Relaxed structures: MgGeP2O8

One point defect at a time was put into MgGeP2O8: Ge vacancy; Mg-on-Ge antisite; H interstitial. The perfect cell has 48 atoms. Its lattice was held, and the atoms relaxed.

MgGeP2O8 (C2/m), relaxed in r2SCAN+D3(BJ):
{"group": "C2/m", "cell": {"a": 7.631, "b": 5.134, "c": 6.308, "beta": 90.8}, "sites": [["Ge", "2c", 0, 0, 0.5], ["Mg", "2a", 0, 0, 0], ["O", "4i", 0.2363, 0, 0.4617], ["O", "4i", 0.2451, 0.5, 0.9423], ["O", "8j", 0.029, 0.252, 0.722], ["P", "4i", 0.1494, 0.5, 0.7361]]}

A neutral Ge vacancy in MgGeP2O8 (C2/m), 48-atom cell, spin-polarized, relaxed in PBEsol (doubtful):
{"group": "C2/m", "cell": {"a": 12.796, "b": 10.296, "c": 9.912, "beta": 129.07}, "sites": [["Ge", "2a", 0, 0, 0], ["Ge", "4f", 0.25, 0.25, 0.5], ["Mg", "4h", 0, 0.2545, 0.5], ["Mg", "4i", 0.2414, 0.5, 0.0031], ["O", "4i", 0.1384, 0, 0.2373], ["O", "4i", 0.139, 0.5, 0.253], ["O", "4i", 0.1448, 0, 0.73], ["O", "4i", 0.1504, 0.5, 0.7453], ["O", "8j", 0.0928, 0.1208, 0.9658], ["O", "8j", 0.0955, 0.2334, 0.7467], ["O", "8j", 0.1076, 0.2626, 0.2599], ["O", "8j", 0.1213, 0.3621, 0.9775], ["O", "8j", 0.1517, 0.126, 0.5232], ["O", "8j", 0.1556, 0.3743, 0.5347], ["P", "4i", 0.2076, 0, 0.6406], ["P", "4i", 0.2077, 0.5, 0.6526], ["P", "8j", 0.0501, 0.2495, 0.8561]]}

A neutral Ge vacancy in MgGeP2O8 (C2/m), 48-atom cell, spin-polarized, relaxed in r2SCAN+D3(BJ):
{"group": "C2/m", "cell": {"a": 12.617, "b": 10.268, "c": 9.832, "beta": 129.1}, "sites": [["Ge", "2a", 0, 0, 0], ["Ge", "4f", 0.25, 0.25, 0.5], ["Mg", "4h", 0, 0.2571, 0.5], ["Mg", "4i", 0.2405, 0.5, 0.0003], ["O", "4i", 0.1389, 0.5, 0.2481], ["O", "4i", 0.139, 0, 0.2377], ["O", "4i", 0.1414, 0, 0.731], ["O", "4i", 0.1465, 0.5, 0.741], ["O", "8j", 0.094, 0.1211, 0.9672], ["O", "8j", 0.097, 0.2354, 0.7482], ["O", "8j", 0.1086, 0.2606, 0.2611], ["O", "8j", 0.1208, 0.3624, 0.9782], ["O", "8j", 0.1518, 0.1254, 0.5253], ["O", "8j", 0.1543, 0.375, 0.5316], ["P", "4i", 0.2028, 0, 0.6401], ["P", "4i", 0.206, 0.5, 0.65], ["P", "8j", 0.0505, 0.2495, 0.8575]]}

A neutral Mg-on-Ge antisite in MgGeP2O8 (C2/m), 48-atom cell, spin-polarized, relaxed in r2SCAN:
{"group": "C2/m", "cell": {"a": 12.725, "b": 10.282, "c": 9.875, "beta": 129.0}, "sites": [["Ge", "2a", 0, 0, 0], ["Ge", "4f", 0.25, 0.25, 0.5], ["Mg", "2b", 0, 0.5, 0], ["Mg", "4h", 0, 0.2509, 0.5], ["Mg", "4i", 0.2434, 0.5, 0.9964], ["O", "4i", 0.1392, 0, 0.2357], ["O", "4i", 0.1423, 0, 0.733], ["O", "4i", 0.1444, 0.5, 0.2468], ["O", "4i", 0.148, 0.5, 0.7408], ["O", "8j", 0.0956, 0.1223, 0.9691], ["O", "8j", 0.1016, 0.2344, 0.7523], ["O", "8j", 0.107, 0.3672, 0.9666], ["O", "8j", 0.1082, 0.2498, 0.2655], ["O", "8j", 0.1499, 0.1256, 0.5258], ["O", "8j", 0.1549, 0.3754, 0.5312], ["P", "4i", 0.2068, 0.5, 0.6495], ["P", "4i", 0.207, 0, 0.642], ["P", "8j", 0.0474, 0.2471, 0.852]]}

A neutral Mg-on-Ge antisite in MgGeP2O8 (C2/m), 48-atom cell, spin-polarized, relaxed in PBEsol:
{"group": "C2/m", "cell": {"a": 12.796, "b": 10.296, "c": 9.912, "beta": 129.07}, "sites": [["Ge", "2a", 0, 0, 0], ["Ge", "4f", 0.25, 0.25, 0.5], ["Mg", "2b", 0, 0.5, 0], ["Mg", "4h", 0, 0.249, 0.5], ["Mg", "4i", 0.2452, 0.5, 0], ["O", "4i", 0.1386, 0, 0.2364], ["O", "4i", 0.1437, 0.5, 0.2485], ["O", "4i", 0.1439, 0, 0.7333], ["O", "4i", 0.1494, 0.5, 0.7433], ["O", "8j", 0.0958, 0.1222, 0.9688], ["O", "8j", 0.1011, 0.2369, 0.7525], ["O", "8j", 0.1071, 0.3679, 0.9683], ["O", "8j", 0.1088, 0.2506, 0.2641], ["O", "8j", 0.1495, 0.1258, 0.5243], ["O", "8j", 0.1543, 0.375, 0.5317], ["P", "4i", 0.2072, 0.5, 0.6503], ["P", "4i", 0.2072, 0, 0.6425], ["P", "8j", 0.0468, 0.248, 0.8519]]}

A neutral Mg-on-Ge antisite in MgGeP2O8 (C2/m), 48-atom cell, spin-polarized, relaxed in r2SCAN+D3(BJ):
{"group": "C2/m", "cell": {"a": 12.617, "b": 10.268, "c": 9.832, "beta": 129.1}, "sites": [["Ge", "2a", 0, 0, 0], ["Ge", "4f", 0.25, 0.25, 0.5], ["Mg", "2b", 0, 0.5, 0], ["Mg", "4h", 0, 0.2513, 0.5], ["Mg", "4i", 0.244, 0.5, 0.9966], ["O", "4i", 0.1394, 0, 0.2371], ["O", "4i", 0.1405, 0, 0.7319], ["O", "4i", 0.1442, 0.5, 0.2482], ["O", "4i", 0.1455, 0.5, 0.7389], ["O", "8j", 0.0973, 0.1222, 0.971], ["O", "8j", 0.1036, 0.2347, 0.754], ["O", "8j", 0.1083, 0.2496, 0.2642], ["O", "8j", 0.1085, 0.3673, 0.9689], ["O", "8j", 0.1483, 0.1256, 0.5241], ["O", "8j", 0.1531, 0.3753, 0.5292], ["P", "4i", 0.2051, 0.5, 0.6477], ["P", "4i", 0.2058, 0, 0.6407], ["P", "8j", 0.0488, 0.2473, 0.8537]]}

A neutral H interstitial in MgGeP2O8 (C2/m), 48-atom cell, spin-polarized, relaxed in r2SCAN:
{"group": "P-1", "cell": {"a": 8.18, "b": 8.18, "c": 9.238, "alpha": 109.71, "beta": 111.24, "gamma": 102.12}, "sites": [["Ge", "2i", 0.2475, 0.2455, 0.7497], ["Ge", "2i", 0.2475, 0.2469, 0.251], ["H", "1c", 0, 0.5, 0], ["Mg", "2i", 0.0099, 0.504, 0.736], ["Mg", "2i", 0.4995, 0.9977, 0.7482], ["O", "2i", 0.0024, 0.779, 0.78], ["O", "2i", 0.0061, 0.7756, 0.2789], ["O", "2i", 0.1382, 0.5765, 0.9968], ["O", "2i", 0.1491, 0.109, 0.509], ["O", "2i", 0.1528, 0.1104, 0.0139], ["O", "2i", 0.1598, 0.6025, 0.5105], ["O", "2i", 0.2447, 0.4705, 0.2216], ["O", "2i", 0.2495, 0.0265, 0.2788], ["O", "2i", 0.2542, 0.0223, 0.7827], ["O", "2i", 0.2551, 0.4792, 0.7246], ["O", "2i", 0.3398, 0.8957, 0.9988], ["O", "2i", 0.3457, 0.9042, 0.4977], ["O", "2i", 0.3474, 0.389, 0.4874], ["O", "2i", 0.3523, 0.3911, 0.9937], ["O", "2i", 0.483, 0.7247, 0.2171], ["O", "2i", 0.4979, 0.2788, 0.28], ["P", "2i", 0.1936, 0.9552, 0.3994], ["P", "2i", 0.1946, 0.9551, 0.902], ["P", "2i", 0.3084, 0.5401, 0.1059], ["P", "2i", 0.3109, 0.5459, 0.603]]}

A neutral H interstitial in MgGeP2O8 (C2/m), 48-atom cell, spin-polarized, relaxed in PBEsol:
{"group": "P-1", "cell": {"a": 8.212, "b": 8.212, "c": 9.26, "alpha": 109.62, "beta": 111.18, "gamma": 102.36}, "sites": [["Ge", "2i", 0.2471, 0.2465, 0.2508], ["Ge", "2i", 0.2484, 0.2457, 0.7499], ["H", "1c", 0, 0.5, 0], ["Mg", "2i", 0.0108, 0.5047, 0.7351], ["Mg", "2i", 0.4994, 0.9967, 0.7484], ["O", "2i", 0.003, 0.7777, 0.7783], ["O", "2i", 0.0049, 0.7753, 0.2796], ["O", "2i", 0.1383, 0.576, 0.9955], ["O", "2i", 0.1492, 0.1099, 0.5092], ["O", "2i", 0.1503, 0.1102, 0.0116], ["O", "2i", 0.1597, 0.6013, 0.5113], ["O", "2i", 0.2444, 0.4722, 0.2221], ["O", "2i", 0.2494, 0.0248, 0.2782], ["O", "2i", 0.2547, 0.0231, 0.782], ["O", "2i", 0.2561, 0.4782, 0.726], ["O", "2i", 0.3402, 0.8966, 0.9989], ["O", "2i", 0.3455, 0.9038, 0.4982], ["O", "2i", 0.3501, 0.389, 0.4895], ["O", "2i", 0.3528, 0.3901, 0.9936], ["O", "2i", 0.4846, 0.7246, 0.2162], ["O", "2i", 0.498, 0.2774, 0.2783], ["P", "2i", 0.1935, 0.9552, 0.4001], ["P", "2i", 0.1945, 0.9557, 0.9018], ["P", "2i", 0.3082, 0.5395, 0.105], ["P", "2i", 0.3117, 0.5452, 0.6035]]}

A neutral H interstitial in MgGeP2O8 (C2/m), 48-atom cell, spin-polarized, relaxed in r2SCAN+D3(BJ):
{"group": "P-1", "cell": {"a": 8.133, "b": 8.133, "c": 9.197, "alpha": 110.08, "beta": 111.18, "gamma": 101.72}, "sites": [["Ge", "2i", 0.2474, 0.2468, 0.2508], ["Ge", "2i", 0.2478, 0.2457, 0.7498], ["H", "1c", 0, 0.5, 0], ["Mg", "2i", 0.0082, 0.5028, 0.7356], ["Mg", "2i", 0.4991, 0.997, 0.748], ["O", "2i", 0.0021, 0.7772, 0.778], ["O", "2i", 0.0057, 0.7736, 0.2767], ["O", "2i", 0.1386, 0.5793, 0.9986], ["O", "2i", 0.1481, 0.1087, 0.5078], ["O", "2i", 0.1515, 0.1103, 0.0125], ["O", "2i", 0.1594, 0.6048, 0.5129], ["O", "2i", 0.2445, 0.4725, 0.2235], ["O", "2i", 0.2493, 0.0247, 0.2768], ["O", "2i", 0.2538, 0.0206, 0.7805], ["O", "2i", 0.2555, 0.4805, 0.7268], ["O", "2i", 0.3407, 0.8937, 0.9972], ["O", "2i", 0.3461, 0.9014, 0.4956], ["O", "2i", 0.3486, 0.3891, 0.4887], ["O", "2i", 0.3536, 0.3911, 0.9952], ["O", "2i", 0.4841, 0.7266, 0.2195], ["O", "2i", 0.4975, 0.2772, 0.2778], ["P", "2i", 0.1936, 0.9535, 0.3978], ["P", "2i", 0.1946, 0.9536, 0.9003], ["P", "2i", 0.3089, 0.5418, 0.1076], ["P", "2i", 0.311, 0.5472, 0.6049]]}
